Relaxed structures: P4/mbm Mo3B2(100) on F-43m AlSb(100)

2 cells of Mo3B2(100) on 2 of AlSb(100), with [001] along [001]; the film is strained by +2.6% and −1.9% in the plane and −0.1% along its normal. The learned potential PET-MAD placed the film on the substrate, for up to three pairs of terminations. DFT then relaxed up to 6 Å on each side of the interface, with the rest of the substrate held and the rest of the film rigid, and the same atoms of each slab alone.

The interface (16 Al, 16 B, 24 Mo and 16 Sb atoms), relaxed in r2SCAN+rVV10:
72
Lattice="4.3594 4.3594 0 -4.3594 4.3594 0 0 0 48" pbc="T T F"
Sb -1.899 4.371 6.738
Sb 1.915 4.372 6.732
Al 0.007 0.039 7.47
Al -2.176 2.189 8.318
Al -2.163 6.553 8.318
Sb 0.01 2.143 9.91
Sb 0.01 6.577 9.915
Al 0 0 11.448
Al 0 4.359 11.448
Sb -2.18 4.359 12.989
Sb 2.18 4.359 12.989
Al -2.18 2.18 14.53
Al 2.18 2.18 14.53
Sb 0 2.18 16.072
Sb 0 6.539 16.072
Al 0 0 17.613
Al 0 4.359 17.613
Sb -2.18 4.359 19.154
Sb 2.18 4.359 19.154
Al -2.18 2.18 20.696
Al 2.18 2.18 20.696
Sb 0 2.18 22.237
Sb 0 6.539 22.237
Al 0 0 23.778
Al 0 4.359 23.778
Sb 2.18 4.31 25.347
Sb -2.175 4.382 25.27
Al 2.136 6.574 26.754
Al -2.189 6.467 26.907
Sb -0.093 2.072 28.272
Sb 0.019 6.801 28.433
Al 1.585 4.781 29.452
Mo 1.859 2.302 30.167
Mo 4.092 4.496 30.215
B 0.324 3.848 31.023
B 2.539 6.065 31.02
Mo 0.132 6.235 31.235
Mo -2.062 4.081 31.313
Mo 0.154 1.892 32.186
Mo 2.336 4.052 32.22
B -1.868 6.078 32.463
B 0.306 8.249 32.478
Mo -0.207 4.4 33.214
Mo 1.978 6.589 33.205
B 1.488 2.714 33.921
B 3.67 4.896 33.922
Mo -2.728 4.757 34.234
Mo -0.54 6.926 34.234
Mo -0.554 2.574 35.193
Mo 1.621 4.758 35.184
B -0.699 4.901 35.532
B 1.48 7.083 35.529
Mo 1.975 2.227 36.219
Mo 4.155 4.407 36.219
B 0.29 3.911 36.9
B 2.47 6.091 36.9
Mo -2.066 4.087 37.229
Mo 0.114 6.267 37.229
Mo 0.169 1.855 38.152
Mo 2.349 4.034 38.152
B -1.875 6.075 38.615
B 0.304 8.254 38.615
Mo -0.19 4.386 39.166
Mo 1.989 6.566 39.166
B 1.491 2.708 39.921
B 3.671 4.888 39.921
Mo -2.717 4.739 40.329
Mo -0.537 6.919 40.329
Mo -0.605 2.619 41.014
Mo 1.575 4.799 41.014
B -0.643 4.842 41.315
B 1.537 7.021 41.315

The strained slab of P4/mbm Mo3B2(100) alone (16 B and 24 Mo atoms), relaxed in r2SCAN+rVV10:
40
Lattice="4.3594 4.3594 0 -4.3594 4.3594 0 0 0 24" pbc="T T F"
Mo 1.919 2.285 6.466
Mo 4.099 4.465 6.466
B 0.339 3.865 7.192
B 2.519 6.044 7.192
Mo -2.058 4.083 7.495
Mo 0.121 6.263 7.495
Mo 0.151 1.873 8.342
Mo 2.331 4.053 8.342
B -1.871 6.075 8.687
B 0.309 8.255 8.687
Mo -0.19 4.394 9.391
Mo 1.99 6.574 9.391
B 1.494 2.71 10.096
B 3.674 4.889 10.096
Mo -2.724 4.749 10.42
Mo -0.545 6.929 10.42
Mo -0.538 2.562 11.364
Mo 1.642 4.742 11.364
B -0.688 4.891 11.717
B 1.492 7.071 11.717
Mo 1.985 2.219 12.403
Mo 4.165 4.399 12.403
B 0.3 3.903 13.083
B 2.48 6.083 13.083
Mo -2.056 4.079 13.413
Mo 0.124 6.259 13.413
Mo 0.179 1.847 14.336
Mo 2.358 4.026 14.336
B -1.866 6.067 14.799
B 0.314 8.246 14.799
Mo -0.181 4.379 15.35
Mo 1.999 6.558 15.35
B 1.501 2.7 16.105
B 3.681 4.88 16.105
Mo -2.707 4.731 16.513
Mo -0.527 6.911 16.513
Mo -0.595 2.611 17.198
Mo 1.585 4.791 17.198
B -0.633 4.834 17.499
B 1.546 7.014 17.499

The interface (16 Al, 16 B, 24 Mo and 16 Sb atoms), relaxed in r2SCAN+rVV10:
72
Lattice="4.3594 4.3594 0 -4.3594 4.3594 0 0 0 48" pbc="T T F"
Sb -1.899 4.371 6.87
Sb 1.915 4.372 6.864
Al 0.007 0.039 7.603
Al -2.163 6.553 8.45
Al -2.176 2.189 8.451
Sb 0.01 2.143 10.042
Sb 0.01 6.577 10.048
Al 0 0 11.58
Al 0 4.359 11.58
Sb -2.18 4.359 13.121
Sb 2.18 4.359 13.121
Al -2.18 2.18 14.663
Al 2.18 2.18 14.663
Sb 0 2.18 16.204
Sb 0 6.539 16.204
Al 0 0 17.745
Al 0 4.359 17.745
Sb -2.18 4.359 19.287
Sb 2.18 4.359 19.287
Al -2.18 2.18 20.828
Al 2.18 2.18 20.828
Sb 0 2.18 22.369
Sb 0 6.539 22.369
Al 0 0 23.91
Al 0 4.359 23.91
Sb -2.155 4.372 25.418
Sb 2.167 4.324 25.456
Al 2.117 6.555 26.899
Al -2.112 6.504 27.008
Sb -0.027 1.84 28.304
Sb 0.059 6.839 28.591
Al 0.063 4.178 29.699
Mo 1.935 2.293 30.453
Mo 4.186 4.473 30.482
B 1.912 4.524 30.845
B -0.329 2.337 30.939
Mo -2.014 4.014 31.337
Mo 0.21 6.189 31.332
B 0.702 1.388 32.115
B 2.863 3.549 32.077
Mo 0.52 3.708 32.534
Mo 2.668 5.91 32.495
Mo -1.622 5.848 33.305
Mo 0.53 8.048 33.346
B -1.508 3.55 33.728
B 0.67 5.732 33.732
Mo 0.207 1.846 34.425
Mo 2.384 4.014 34.405
B -2.478 4.525 35.05
B -0.3 6.7 35.054
Mo -0.143 4.365 35.478
Mo 2.044 6.536 35.467
Mo 2.039 2.184 36.372
Mo 4.219 4.364 36.372
B -0.291 2.333 36.736
B 1.889 4.513 36.736
Mo -1.984 4.027 37.372
Mo 0.196 6.206 37.372
B 0.679 1.364 38.086
B 2.858 3.544 38.086
Mo 0.559 3.663 38.478
Mo 2.739 5.843 38.478
Mo -1.681 5.904 39.325
Mo 0.499 8.084 39.325
B -1.485 3.526 39.64
B 0.695 5.706 39.64
Mo 0.206 1.839 40.466
Mo 2.385 4.018 40.466
B -2.393 4.437 40.901
B -0.214 6.617 40.901
Mo -0.206 4.429 41.225
Mo 1.974 6.609 41.225

The strained slab of P4/mbm Mo3B2(100) alone (16 B and 24 Mo atoms), relaxed in r2SCAN+rVV10:
40
Lattice="4.3594 4.3594 0 -4.3594 4.3594 0 0 0 24" pbc="T T F"
Mo 2.025 2.215 6.692
Mo 4.205 4.395 6.692
B -0.19 2.251 7
B 1.99 4.43 7.001
Mo -1.927 3.988 7.42
Mo 0.252 6.168 7.42
B 0.723 1.338 8.265
B 2.903 3.517 8.265
Mo 0.501 3.739 8.6
Mo 2.681 5.919 8.6
Mo -1.598 5.838 9.418
Mo 0.582 8.018 9.418
B -1.472 3.533 9.828
B 0.708 5.712 9.828
Mo 0.229 1.832 10.512
Mo 2.409 4.011 10.512
B -2.448 4.509 11.16
B -0.268 6.689 11.16
Mo -0.109 4.35 11.566
Mo 2.071 6.529 11.566
Mo 2.067 2.175 12.465
Mo 4.246 4.354 12.465
B -0.263 2.324 12.83
B 1.916 4.503 12.83
Mo -1.956 4.017 13.465
Mo 0.223 6.197 13.465
B 0.706 1.355 14.179
B 2.886 3.534 14.179
Mo 0.586 3.654 14.571
Mo 2.766 5.834 14.571
Mo -1.653 5.895 15.418
Mo 0.526 8.075 15.418
B -1.458 3.517 15.733
B 0.722 5.697 15.733
Mo 0.233 1.829 16.559
Mo 2.413 4.009 16.559
B -2.366 4.427 16.994
B -0.186 6.607 16.994
Mo -0.179 4.42 17.318
Mo 2.001 6.599 17.318

The interface (16 Al, 16 B, 24 Mo and 16 Sb atoms), relaxed in r2SCAN+rVV10:
72
Lattice="4.3594 4.3594 0 -4.3594 4.3594 0 0 0 50.4" pbc="T T F"
Sb 2.084 4.363 7.242
Al 2.196 5.917 9.25
Al 2.192 2.814 9.256
Sb 0.017 6.556 10.645
Sb 0.013 2.181 10.651
Al -4.339 4.366 12.208
Al -0.022 4.369 12.196
Sb -2.18 4.359 13.736
Sb 2.18 4.359 13.736
Al -2.18 2.18 15.277
Al 2.18 2.18 15.277
Sb 0 2.18 16.819
Sb 0 6.539 16.819
Al 0 0 18.36
Al 0 4.359 18.36
Sb -2.18 4.359 19.901
Sb 2.18 4.359 19.901
Al -2.18 2.18 21.442
Al 2.18 2.18 21.442
Sb 0 2.18 22.984
Sb 0 6.539 22.984
Al 0 0 24.525
Al 0 4.359 24.525
Sb -2.18 4.359 26.066
Sb 2.18 4.359 26.066
Al -2.148 2.211 27.604
Al -2.201 6.509 27.593
Sb -0.006 6.515 29.051
Sb 0.007 2.067 29.206
Al 0.701 4.372 30.467
Al 3.707 4.175 30.687
Sb -2.158 4.426 31.342
Mo -0.195 2.487 32.417
Mo 2.067 4.609 32.588
B -2.389 2.518 32.829
B -0.179 4.772 32.796
Mo -4.064 4.249 33.327
Mo -1.906 6.427 33.296
B -1.409 1.613 34.111
B 0.712 3.734 34.085
Mo 0.547 6.155 34.45
Mo -1.595 3.946 34.48
Mo 0.621 1.723 35.294
Mo 2.775 3.931 35.377
B -3.621 3.785 35.704
B -1.446 5.971 35.694
Mo -1.914 2.092 36.389
Mo 0.253 4.262 36.39
B -0.232 0.405 37.046
B 1.939 2.578 37.042
Mo -0.068 6.768 37.44
Mo -2.252 4.6 37.459
Mo -0.082 2.426 38.35
Mo 2.098 4.606 38.35
B -2.412 2.575 38.714
B -0.232 4.755 38.714
Mo -4.105 4.269 39.349
Mo -1.925 6.448 39.349
B -1.442 1.606 40.063
B 0.737 3.786 40.063
Mo -1.562 3.906 40.455
Mo 0.618 6.085 40.455
Mo 0.558 1.787 41.303
Mo 2.737 3.967 41.303
B -3.606 3.768 41.618
B -1.426 5.948 41.618
Mo -1.915 2.081 42.444
Mo 0.264 4.26 42.444
B -0.155 0.319 42.879
B 2.025 2.499 42.879
Mo -2.327 4.671 43.203
Mo -0.148 6.851 43.203
